Relaxed point defects in Na4TaBi3O12 (R-3)

Each is one defect in a periodic cell, named by the atoms that it adds and removes. Nearby atoms may have rearranged, and its site needn't be the most stable one. Unless it was free, the lattice is the bulk crystal's, which may come from another functional.

Bi in place of one O atom (Bi13Na16O47Ta4, charge +7), loosely relaxed in r2SCAN:
80
Lattice="-5.5384 -9.5929 0 -11.0769 0 0 0 -6.3952 -10.5268" pbc="T T T"
Na -13.923 -14.465 -10.211
Na -8.168 -14.378 -10.166
Na -11.159 -9.502 -10.179
Na -5.367 -9.556 -9.858
O -11.679 -14.438 -9.25
O -6.278 -11.433 -9.175
O -6.074 -14.323 -9.112
O -9.407 -12.499 -9.052
O -12.047 -11.529 -9.142
O -9.107 -9.499 -9.054
O -3.336 -9.403 -9.075
O -6.722 -7.987 -9.055
O -12.142 -7.657 -9.094
O -9.355 -6.65 -9.078
O -14.778 -12.688 -8.973
O -3.684 -6.533 -9.017
Ta -11.08 -12.949 -8.35
Bi -8.052 -11.064 -8.259
Ta -11.06 -6.338 -8.208
Bi -5.519 -6.613 -8.13
Bi -13.836 -11.103 -8.05
Bi -5.455 -12.81 -7.714
Bi -8.378 -7.932 -7.688
Bi -2.654 -7.946 -7.678
O -12.363 -12.448 -6.786
O -7.392 -12.442 -6.833
O -7.091 -6.422 -6.77
O -13.034 -9.713 -6.703
O -7.778 -9.683 -6.662
O -4.506 -7.719 -6.658
O -10.116 -7.502 -6.72
O -1.467 -6.577 -6.745
O -10.552 -4.945 -6.726
O -4.728 -4.324 -6.748
O -4.331 -11.374 -6.647
Na -2.526 -4.843 -5.847
Na -5.557 -9.626 -5.68
Na -11.071 -9.204 -5.678
Na -8.601 -4.987 -5.734
Bi -5.65 -3.381 -5.127
Na -11.12 -6.351 -4.862
Na -8.072 -11.098 -4.706
Na -14.025 -10.997 -4.703
Na -5.56 -6.744 -4.744
O -4.086 -9.294 -3.858
O -6.578 -8.473 -3.851
O -12.108 -8.253 -3.889
O -8.989 -6.348 -3.883
O -3.513 -6.196 -3.895
O -12.215 -4.537 -3.947
O -9.159 -3.461 -3.853
O -11.767 -11.454 -3.787
O -6.045 -11.012 -3.847
O -9.525 -9.535 -3.825
O -4.03 -3.319 -3.785
O -6.443 -4.619 -3.714
Bi -13.944 -7.976 -2.879
Bi -11.051 -3.135 -2.871
Bi -8.305 -8.051 -2.841
Bi -2.716 -4.799 -2.551
Bi -11.122 -9.493 -2.475
Bi -8.387 -4.859 -2.491
Ta -5.561 -9.589 -2.39
Ta -5.561 -3.16 -2.22
O -12.96 -9.437 -1.563
O -1.719 -3.286 -1.571
O -7.243 -9.313 -1.472
O -4.483 -8.255 -1.497
O -9.933 -8.139 -1.456
O -13.23 -6.513 -1.508
O -7.57 -6.477 -1.517
O -10.156 -4.479 -1.475
O -10.493 -1.587 -1.483
O -4.481 -4.443 -1.379
O -7.196 -3.475 -1.358
O -4.981 -1.62 -1.329
Na -11.128 -6.356 -0.859
Na -5.473 -6.442 -0.479
Na -8.428 -1.622 -0.436
Na -2.703 -1.51 -0.434

Bi in place of one O atom (Bi13Na16O47Ta4, charge -1), loosely relaxed in r2SCAN:
80
Lattice="-5.5384 -9.5929 0 -11.0769 0 0 0 -6.3952 -10.5268" pbc="T T T"
Na -13.822 -14.479 -10.216
Na -5.526 -9.567 -10.237
Na -8.242 -14.31 -10.093
O -3.868 -12.575 -9.779
Na -11.152 -9.574 -9.687
O -6.758 -11.435 -9.39
O -6.116 -14.516 -9.156
O -3.426 -9.31 -9.143
O -6.674 -7.814 -9.095
O -11.819 -14.204 -8.965
O -11.936 -11.55 -8.98
O -9.032 -9.515 -9.02
O -12.095 -7.681 -8.959
O -3.702 -6.507 -9.033
O -9.472 -12.771 -8.882
O -9.338 -6.578 -8.914
Bi -5.389 -12.721 -8.383
Bi -13.851 -11.17 -8.208
Bi -5.557 -6.341 -8.068
Bi -8.357 -11.271 -8.033
Ta -11.05 -6.373 -7.977
Bi -8.314 -8.024 -7.696
Bi -2.749 -7.936 -7.698
Ta -11.163 -12.769 -7.549
O -10.063 -11.4 -6.699
O -7.569 -9.749 -6.707
O -13.193 -9.615 -6.67
O -10.142 -7.765 -6.722
O -4.58 -7.661 -6.688
O -7.18 -6.616 -6.65
O -1.573 -6.527 -6.682
O -4.996 -4.811 -6.674
O -7.443 -12.562 -6.553
O -10.5 -4.997 -6.606
O -12.717 -12.549 -6.536
Na -2.935 -4.896 -5.766
Na -11.097 -9.592 -5.721
Na -5.652 -9.269 -5.554
Na -8.182 -4.852 -5.65
Bi -0.079 -3.243 -5.31
Na -5.575 -6.324 -4.85
Na -8.47 -11.173 -4.848
Na -13.614 -11.147 -4.79
Na -11.057 -6.54 -4.826
O -12.204 -4.558 -3.987
O -11.576 -11.172 -3.866
O -15.031 -9.484 -3.865
O -12.018 -8.348 -3.901
O -3.493 -6.304 -3.889
O -6.122 -10.969 -3.776
O -9.396 -9.396 -3.844
O -8.988 -6.278 -3.809
O -6.575 -4.534 -3.823
O -9.247 -3.486 -3.842
O -3.814 -3.45 -3.842
O -6.421 -8.162 -3.738
Bi -13.84 -8.042 -2.921
Ta -5.524 -3.189 -2.923
Bi -8.264 -7.974 -2.808
Bi -11.027 -9.609 -2.463
Ta -5.531 -9.614 -2.466
Bi -2.82 -4.814 -2.503
Bi -8.254 -4.767 -2.445
Bi -11.053 -3.193 -2.216
O -4.401 -8.241 -1.61
O -13.021 -6.522 -1.643
O -4.667 -4.47 -1.6
O -7.089 -3.253 -1.588
O -12.881 -9.4 -1.513
O -7.237 -9.35 -1.532
O -7.552 -6.485 -1.467
O -4.853 -1.759 -1.532
O -9.919 -8.161 -1.423
O -1.901 -3.529 -1.178
O -10.473 -1.329 -1.209
O -9.825 -4.618 -1.087
Na -5.426 -6.426 -0.889
Na -8.3 -1.625 -0.387
Na -2.821 -1.513 -0.399
Na -11.024 -6.427 -0.26

Bi in place of one O atom (Bi13Na16O47Ta4, charge +2, atomic moments summing to 0.8 μB), loosely relaxed in r2SCAN:
80
Lattice="-5.5384 -9.5929 0 -11.0769 0 0 0 -6.3952 -10.5268" pbc="T T T"
Na -5.511 -9.681 -10.17
Na -11.023 -9.533 -10.245
Na -13.745 -14.574 -10.117
Na -8.13 -14.447 -9.84
O -8.877 -9.738 -9.276
O -6.598 -7.803 -9.299
O -14.796 -12.756 -9.186
O -3.362 -9.56 -9.211
O -9.449 -6.797 -9.179
O -11.657 -14.277 -9.052
O -11.736 -11.487 -9.125
O -9.415 -12.772 -9.005
O -6.353 -11.563 -9.002
O -3.678 -6.697 -9.005
O -12.122 -7.921 -8.933
O -6.061 -14.519 -8.847
Bi -13.624 -11.318 -8.411
Bi -8.177 -11.356 -8.074
Bi -8.272 -8.141 -8.053
Bi -5.536 -6.43 -8.086
Ta -11.017 -6.549 -7.976
Ta -10.943 -12.873 -7.686
Bi -2.771 -8.114 -7.707
Bi -5.369 -12.979 -7.483
O -12.735 -12.603 -6.917
O -9.964 -11.494 -6.762
O -7.508 -9.705 -6.79
O -9.959 -7.964 -6.836
O -7.235 -6.69 -6.836
O -4.63 -7.889 -6.7
O -4.905 -4.875 -6.704
O -7.349 -12.606 -6.6
O -13.729 -10.041 -6.645
O -12.597 -6.849 -6.626
O -10.379 -5.348 -6.58
Na -11.084 -9.654 -5.773
Na -8.251 -4.892 -5.832
Na -2.731 -4.932 -5.742
Bi -5.098 -10.158 -5.507
Na -8.177 -8.081 -5.26
Na -13.282 -11.659 -4.927
Na -8.488 -11.306 -4.848
Na -5.508 -6.279 -4.78
O -15.429 -12.245 -4.715
Na -11.054 -6.422 -4.72
O -6.684 -4.27 -3.959
O -11.444 -11.16 -3.887
O -11.988 -8.331 -3.876
O -3.421 -6.342 -3.857
O -12.227 -4.588 -3.95
O -3.84 -3.566 -3.876
O -6.406 -10.739 -3.775
O -15.129 -9.35 -3.813
O -8.856 -6.375 -3.759
O -9.274 -9.347 -3.706
O -6.49 -8.157 -3.58
Bi -11.15 -3.027 -3.058
Ta -5.455 -3.187 -2.875
Bi -13.776 -7.989 -2.835
Bi -11.007 -9.632 -2.466
Bi -8.282 -7.953 -2.466
Bi -2.729 -4.783 -2.507
Bi -8.188 -4.769 -2.383
Ta -5.553 -9.452 -2.272
O -10.175 -4.349 -1.732
O -4.577 -4.518 -1.56
O -1.659 -3.211 -1.612
O -10.42 -1.534 -1.647
O -12.891 -9.418 -1.535
O -4.358 -8.218 -1.456
O -13.057 -6.479 -1.496
O -6.946 -3.276 -1.497
O -4.778 -1.763 -1.547
O -9.979 -8.227 -1.26
O -7.141 -9.278 -1.212
O -7.603 -6.42 -1.201
Na -8.316 -1.669 -0.631
Na -10.981 -6.362 -0.395
Na -2.764 -1.578 -0.412
Na -5.411 -6.374 -0.301

Bi in place of one O atom (Bi13Na16O47Ta4, charge +4, atomic moments summing to 0.9 μB), loosely relaxed in r2SCAN:
80
Lattice="-5.5384 -9.5929 0 -11.0769 0 0 0 -6.3952 -10.5268" pbc="T T T"
Na -10.997 -9.561 -10.3
Na -5.512 -9.666 -10.16
Na -13.751 -14.582 -10.09
Na -8.169 -14.464 -9.834
O -8.842 -9.74 -9.262
O -6.592 -7.786 -9.302
O -3.372 -9.579 -9.199
O -9.466 -6.844 -9.236
O -11.734 -11.496 -9.12
O -11.654 -14.243 -9.033
O -9.386 -12.75 -8.983
O -12.127 -7.966 -8.969
O -3.688 -6.709 -9.022
O -6.1 -14.56 -8.86
O -14.828 -12.792 -8.942
O -6.291 -11.568 -8.9
Bi -13.595 -11.287 -8.349
Bi -8.256 -8.123 -8.057
Ta -11.03 -6.616 -8.058
Bi -5.536 -6.408 -8.091
Bi -8.175 -11.335 -8.033
Ta -10.925 -12.858 -7.66
Bi -2.784 -8.103 -7.716
Bi -5.447 -13.07 -7.47
O -12.681 -12.532 -6.848
O -7.505 -9.681 -6.764
O -9.956 -7.901 -6.834
O -7.242 -6.672 -6.847
O -9.93 -11.475 -6.739
O -4.635 -7.855 -6.693
O -12.583 -6.853 -6.664
O -4.908 -4.866 -6.69
O -13.736 -9.99 -6.622
O -10.322 -5.339 -6.635
O -7.345 -12.613 -6.547
Na -8.199 -4.827 -5.887
Na -11.088 -9.637 -5.769
Na -2.751 -4.97 -5.734
Bi -5.146 -10.058 -5.572
Na -8.198 -8.029 -5.249
O -15.509 -12.236 -4.926
Na -13.354 -11.552 -4.888
Na -8.509 -11.273 -4.815
Na -11.049 -6.444 -4.761
Na -5.497 -6.306 -4.782
O -12.212 -4.617 -3.975
O -11.465 -11.18 -3.868
O -12.001 -8.329 -3.864
O -6.739 -4.326 -3.903
O -3.847 -3.56 -3.876
O -6.412 -10.714 -3.821
O -4.074 -9.322 -3.842
O -3.418 -6.326 -3.844
O -9.312 -9.33 -3.705
O -8.841 -6.331 -3.69
O -6.517 -8.148 -3.573
Bi -11.145 -3.008 -3.181
Ta -5.427 -3.184 -2.872
Bi -13.792 -7.986 -2.827
Bi -11.038 -9.63 -2.457
Bi -2.707 -4.789 -2.505
Bi -8.286 -7.998 -2.441
Bi -8.101 -4.847 -2.367
Ta -5.546 -9.467 -2.292
O -10.009 -4.29 -1.891
O -1.582 -3.235 -1.655
O -10.401 -1.563 -1.734
O -12.907 -9.421 -1.526
O -4.365 -8.235 -1.452
O -13.088 -6.481 -1.463
O -4.558 -4.5 -1.55
O -7.009 -3.339 -1.496
O -4.826 -1.787 -1.533
O -7.136 -9.309 -1.217
O -9.974 -8.251 -1.237
O -7.584 -6.44 -1.165
Na -8.341 -1.677 -0.646
Na -11.006 -6.411 -0.367
Na -2.757 -1.624 -0.435
Na -5.361 -6.395 -0.275

Bi in place of one O atom (Bi13Na16O47Ta4, charge +6, atomic moments summing to 0.9 μB), loosely relaxed in r2SCAN:
80
Lattice="-5.5384 -9.5929 0 -11.0769 0 0 0 -6.3952 -10.5268" pbc="T T T"
Na -13.939 -14.474 -10.222
Na -8.197 -14.4 -10.168
Na -11.161 -9.54 -10.18
Na -5.374 -9.565 -9.826
O -11.704 -14.502 -9.351
O -12.065 -11.573 -9.201
O -6.333 -11.45 -9.156
O -6.117 -14.353 -9.091
O -9.101 -9.503 -9.066
O -3.32 -9.456 -9.07
O -12.128 -7.692 -9.087
O -9.359 -6.659 -9.08
O -14.846 -12.707 -9.001
O -9.459 -12.536 -9.012
O -6.684 -7.967 -9.01
O -3.679 -6.592 -9.003
Ta -11.166 -13.038 -8.39
Bi -8.113 -11.097 -8.242
Ta -11.06 -6.363 -8.199
Bi -13.827 -11.177 -8.055
Bi -5.49 -6.572 -8.041
Bi -5.49 -12.828 -7.707
Bi -2.644 -8.001 -7.675
Bi -8.36 -7.941 -7.694
O -12.522 -12.607 -6.883
O -4.89 -4.567 -6.853
O -7.441 -12.485 -6.818
O -4.358 -11.378 -6.666
O -13.009 -9.775 -6.706
O -7.811 -9.714 -6.655
O -10.099 -7.511 -6.723
O -12.532 -6.63 -6.73
O -7.112 -6.474 -6.723
O -10.539 -4.956 -6.727
O -4.473 -7.746 -6.619
Na -2.572 -4.919 -5.852
Na -8.525 -4.898 -5.79
Na -5.554 -9.607 -5.677
Na -11.082 -9.157 -5.656
Bi -5.533 -3.183 -5.202
Na -11.083 -6.314 -4.857
Na -8.058 -11.087 -4.683
Na -14.027 -10.989 -4.711
Na -5.586 -6.639 -4.724
O -6.548 -8.441 -3.851
O -12.081 -8.198 -3.859
O -8.923 -6.319 -3.934
O -3.515 -6.172 -3.881
O -12.214 -4.52 -3.935
O -9.168 -3.433 -3.877
O -6.029 -10.998 -3.847
O -9.512 -9.505 -3.834
O -4.062 -9.281 -3.849
O -6.414 -4.431 -3.776
O -11.757 -11.328 -3.68
O -3.957 -3.273 -3.675
Bi -8.294 -8.035 -2.857
Bi -13.93 -7.948 -2.875
Bi -11.038 -3.123 -2.865
Bi -11.123 -9.505 -2.47
Bi -8.335 -4.826 -2.543
Bi -2.723 -4.759 -2.534
Ta -5.545 -9.573 -2.392
Ta -5.552 -3.149 -2.221
O -12.963 -9.394 -1.549
O -7.237 -9.313 -1.487
O -4.486 -8.23 -1.498
O -9.919 -8.126 -1.47
O -13.239 -6.481 -1.496
O -7.553 -6.459 -1.549
O -10.112 -4.483 -1.509
O -1.675 -3.282 -1.538
O -10.465 -1.57 -1.488
O -7.192 -3.471 -1.352
O -4.487 -4.439 -1.345
O -4.981 -1.611 -1.291
Na -11.123 -6.339 -0.885
Na -5.474 -6.431 -0.458
Na -8.399 -1.609 -0.434
Na -2.709 -1.512 -0.424

Bi in place of one Na atom (Bi13Na15O48Ta4, charge +4), loosely relaxed in r2SCAN:
80
Lattice="-5.5384 -9.5929 0 -11.0769 0 0 0 -6.3952 -10.5268" pbc="T T T"
Na -13.798 -14.426 -10.072
Na -8.292 -14.328 -10.074
Na -11.131 -9.612 -10.071
Na -5.536 -9.592 -10.15
O -11.694 -14.232 -9.069
O -9.513 -12.61 -9.069
O -12.012 -11.533 -9.07
O -6.51 -11.474 -9.084
O -3.414 -9.492 -9.087
O -6.675 -7.809 -9.083
O -6.143 -14.388 -8.961
O -14.958 -12.723 -8.999
O -9.074 -9.46 -8.999
O -12.151 -7.725 -8.959
O -9.38 -6.665 -8.959
O -3.648 -6.589 -8.995
Ta -11.072 -6.396 -8.168
Bi -13.806 -11.205 -8.071
Bi -8.337 -11.218 -8.07
Bi -5.541 -6.354 -8.068
Ta -11.074 -12.789 -7.701
Bi -5.536 -12.75 -7.668
Bi -8.269 -8.014 -7.667
Bi -2.797 -8.012 -7.668
O -7.345 -12.581 -6.681
O -12.723 -12.463 -6.725
O -9.968 -11.527 -6.724
O -4.366 -11.354 -6.659
O -13.119 -9.665 -6.682
O -7.652 -9.726 -6.655
O -4.59 -7.694 -6.656
O -7.217 -6.532 -6.682
O -4.999 -4.784 -6.72
O -10.188 -7.611 -6.588
O -1.493 -6.549 -6.587
O -10.46 -5.019 -6.588
Na -11.015 -9.777 -5.753
Na -2.957 -4.752 -5.756
Na -8.167 -4.656 -5.752
Na -5.535 -9.592 -5.636
Bi -11.072 -6.395 -4.966
Na -8.276 -11.241 -4.836
Na -13.814 -11.14 -4.836
Na -5.595 -6.394 -4.834
O -9.417 -9.443 -3.887
O -11.951 -8.064 -3.928
O -9.187 -6.319 -3.929
O -3.462 -6.307 -3.891
O -12.076 -4.801 -3.926
O -9.264 -3.434 -3.886
O -11.661 -11.172 -3.829
O -6.171 -11.022 -3.777
O -15.057 -9.43 -3.78
O -6.455 -8.325 -3.779
O -6.647 -4.518 -3.828
O -3.836 -3.498 -3.827
Ta -5.536 -3.2 -2.895
Bi -13.902 -8.002 -2.836
Bi -8.269 -8.042 -2.836
Bi -11.05 -3.142 -2.83
Bi -10.997 -9.655 -2.473
Bi -2.859 -4.837 -2.47
Bi -8.292 -4.698 -2.469
Ta -5.535 -9.592 -2.367
O -12.854 -9.366 -1.597
O -7.613 -6.453 -1.596
O -1.678 -3.372 -1.595
O -7.217 -9.315 -1.453
O -4.454 -8.275 -1.453
O -9.913 -8.168 -1.476
O -13.191 -6.518 -1.474
O -10.119 -4.502 -1.473
O -4.663 -4.489 -1.525
O -7.09 -3.309 -1.523
O -4.855 -1.797 -1.525
O -10.478 -1.593 -1.446
Na -11.072 -6.395 -0.397
Na -5.504 -6.392 -0.43
Na -8.316 -1.632 -0.429
Na -2.783 -1.576 -0.432

Bi in place of one Na atom (Bi13Na15O48Ta4, charge +3, atomic moments summing to 0.9 μB), loosely relaxed in r2SCAN:
80
Lattice="-5.5384 -9.5929 0 -11.0769 0 0 0 -6.3952 -10.5268" pbc="T T T"
Na -5.535 -9.592 -10.154
Na -13.797 -14.427 -10.078
Na -8.294 -14.325 -10.079
Na -11.135 -9.614 -10.075
O -11.704 -14.229 -9.053
O -9.513 -12.62 -9.053
O -12.005 -11.527 -9.053
O -6.503 -11.475 -9.092
O -3.418 -9.487 -9.093
O -6.679 -7.816 -9.09
O -6.139 -14.388 -9.017
O -14.947 -12.7 -9.027
O -9.061 -9.483 -9.027
O -12.156 -7.721 -9.014
O -9.381 -6.672 -9.014
O -3.676 -6.593 -9.025
Ta -11.072 -6.395 -8.207
Bi -13.808 -11.195 -8.07
Bi -8.326 -11.222 -8.07
Bi -5.549 -6.362 -8.069
Ta -11.074 -12.79 -7.687
Bi -5.526 -12.768 -7.691
Bi -8.289 -8.016 -7.688
Bi -2.789 -7.996 -7.689
O -7.339 -12.588 -6.695
O -12.728 -12.467 -6.72
O -9.968 -11.521 -6.719
O -4.37 -11.358 -6.67
O -13.118 -9.658 -6.694
O -7.653 -9.723 -6.666
O -4.585 -7.695 -6.667
O -10.179 -7.632 -6.667
O -7.224 -6.536 -6.695
O -1.514 -6.549 -6.667
O -10.447 -5.002 -6.668
O -4.992 -4.788 -6.716
Na -11.019 -9.766 -5.745
Na -2.942 -4.757 -5.746
Na -8.175 -4.667 -5.741
Na -5.535 -9.591 -5.63
Bi -11.073 -6.393 -4.954
Na -8.274 -11.233 -4.823
Na -13.822 -11.142 -4.825
Na -5.588 -6.398 -4.823
O -9.419 -9.426 -3.873
O -12.001 -8.172 -3.9
O -9.068 -6.307 -3.9
O -3.447 -6.312 -3.874
O -12.146 -4.701 -3.896
O -9.277 -3.445 -3.869
O -11.671 -11.182 -3.824
O -6.174 -11.017 -3.759
O -15.058 -9.434 -3.762
O -6.45 -8.323 -3.759
O -6.632 -4.52 -3.822
O -3.841 -3.486 -3.822
Ta -5.536 -3.199 -2.891
Bi -13.895 -8.011 -2.814
Bi -8.265 -8.029 -2.814
Bi -11.062 -3.142 -2.809
Bi -11.021 -9.645 -2.471
Bi -2.836 -4.818 -2.468
Bi -8.286 -4.724 -2.467
Ta -5.535 -9.591 -2.361
O -12.865 -9.37 -1.536
O -9.927 -8.158 -1.47
O -13.176 -6.511 -1.467
O -7.605 -6.46 -1.533
O -10.12 -4.516 -1.465
O -4.648 -4.484 -1.52
O -1.676 -3.358 -1.533
O -7.092 -3.323 -1.518
O -4.866 -1.787 -1.52
O -7.22 -9.323 -1.442
O -4.46 -8.268 -1.441
O -10.468 -1.589 -1.435
Na -11.072 -6.396 -0.379
Na -5.5 -6.388 -0.432
Na -8.315 -1.637 -0.431
Na -2.789 -1.572 -0.435

Bi in place of one Na atom (Bi25Na31O96Ta8, charge +2), relaxed in r2SCAN:
160
Lattice="0 12.7905 5.2634 11.0769 -6.3952 5.2634 11.0769 6.3952 -5.2634" pbc="T T T"
O 9.995 5.067 -3.793
O 12.768 6.122 -3.794
O 10.47 7.996 -3.795
Ta 11.078 6.395 -2.974
Bi 8.293 4.8 -2.446
Bi 13.851 4.782 -2.447
Bi 11.088 9.603 -2.447
O 11.98 5.143 -1.466
O 9.543 6.238 -1.465
O 11.71 7.802 -1.466
O 9.039 3.127 -1.443
O 14.495 3.081 -1.412
O 6.499 5.093 -1.411
O 14.926 6.265 -1.444
O 9.265 9.791 -1.445
O 12.237 11.013 -1.412
Na 11.13 3.056 -0.464
Na 8.159 8.017 -0.465
Na 13.949 8.111 -0.459
Na 5.528 3.194 -0.384
Na 16.625 3.189 -0.384
Na 11.08 12.803 -0.384
Bi 11.078 6.395 0.326
Na 13.882 1.545 0.446
Na 2.818 1.555 0.429
Na 8.327 1.632 0.447
Na 19.399 1.662 0.429
Na 5.474 6.392 0.446
Na 16.579 6.395 0.447
Na 8.327 11.159 0.446
Na 13.875 11.251 0.447
Na 11.015 15.971 0.429
O 4.389 -1.423 1.434
O 15.475 -1.428 1.424
O 10.007 -1.319 1.442
O 7.356 -0.217 1.442
O 12.727 3.376 1.399
O 10.113 4.539 1.389
O 21.193 4.511 1.433
O 2.105 6.499 1.425
O 7.639 6.477 1.398
O 13.167 6.488 1.391
O 18.666 6.478 1.441
O 9.954 8.159 1.39
O 12.869 9.334 1.401
O 18.293 9.325 1.442
O 4.933 11.178 1.441
O 7.211 12.924 1.441
O 15.653 14.113 1.424
O 7.651 16.097 1.434
O 12.762 -0.269 1.45
O 18.457 -0.2 1.482
O 10.471 1.601 1.455
O 4.897 1.767 1.505
O 15.985 1.767 1.492
O 1.676 3.303 1.481
O 7.099 3.353 1.491
O 18.176 3.356 1.505
O 4.616 4.46 1.492
O 15.701 4.471 1.492
O 4.465 8.268 1.451
O 15.533 8.265 1.456
O 7.23 9.317 1.454
O 16.006 11.184 1.451
O 10.432 11.361 1.492
O 12.631 12.96 1.491
O 10.159 14.063 1.506
O 13.101 16.083 1.481
Ta 11.08 -0.017 2.379
Ta 5.524 9.598 2.379
Ta 16.629 9.602 2.379
Bi 5.536 0.025 2.456
Bi 16.591 0.023 2.454
Bi 2.802 4.806 2.454
Bi 8.261 4.769 2.462
Bi 13.894 4.768 2.464
Bi 19.365 4.781 2.454
Bi 11.078 9.648 2.463
Bi 8.33 14.379 2.455
Bi 13.839 14.356 2.454
Bi 8.325 -1.578 2.801
Bi 13.818 -1.606 2.796
Bi 11.11 3.144 2.806
Bi 2.779 8.022 2.797
Bi 8.247 7.992 2.806
Bi 13.876 8.048 2.808
Bi 19.359 7.997 2.801
Bi 5.548 12.765 2.801
Bi 16.635 12.768 2.797
Ta 5.53 3.197 2.872
Ta 16.621 3.19 2.872
Ta 11.08 12.799 2.872
O 9.027 -3.274 3.822
O 14.498 -3.308 3.832
O 6.497 -1.31 3.83
O 11.992 -1.271 3.752
O 9.519 -0.157 3.751
O 14.939 -0.145 3.812
O 11.74 1.422 3.76
O 6.129 1.612 3.812
O 17.194 1.603 3.811
O 9.275 3.424 3.777
O 3.869 3.494 3.812
O 14.928 3.456 3.803
O 6.608 4.53 3.802
O 17.694 4.502 3.811
O 12.213 4.642 3.792
O 3.483 6.32 3.813
O 8.992 6.286 3.791
O 14.549 6.319 3.78
O 20.041 6.28 3.829
O 0.965 8.285 3.833
O 6.44 8.307 3.76
O 12.026 8.256 3.793
O 17.531 8.321 3.751
O 3.982 9.435 3.752
O 9.406 9.441 3.778
O 15.052 9.454 3.761
O 20.475 9.455 3.821
O 6.182 11.02 3.751
O 17.258 11.019 3.752
O 11.695 11.2 3.803
O 3.727 13.003 3.82
O 14.808 13.009 3.812
O 9.407 13.071 3.812
O 12.168 14.089 3.811
O 6.693 14.215 3.829
O 17.768 14.209 3.833
Na 11.137 -3.19 4.807
Na 8.28 1.554 4.814
Na 13.832 1.628 4.825
Na 5.575 6.391 4.825
Na 16.668 6.39 4.814
Na 2.748 11.133 4.807
Na 8.284 11.237 4.814
Na 13.827 11.161 4.823
Na 19.347 11.238 4.808
Na 11.078 6.395 4.906
Na 11.07 0.008 5.636
Na 5.549 9.594 5.636
Na 16.611 9.581 5.636
Na 8.342 4.754 5.716
Na 13.866 4.847 5.717
Na 11.024 9.585 5.717
O 9.922 1.783 6.689
O 12.887 2.979 6.701
O 7.214 6.536 6.701
O 15.649 7.699 6.688
O 7.661 9.703 6.689
O 13.132 9.67 6.699
O 10.439 4.965 6.764
O 12.634 6.558 6.764
O 10.157 7.663 6.765
Bi 11.062 3.224 7.723
Bi 8.338 7.994 7.723
Bi 13.831 7.967 7.723
Ta 11.077 6.395 8.145
O 11.678 4.805 9.08
O 9.398 6.669 9.08
O 12.153 7.712 9.079
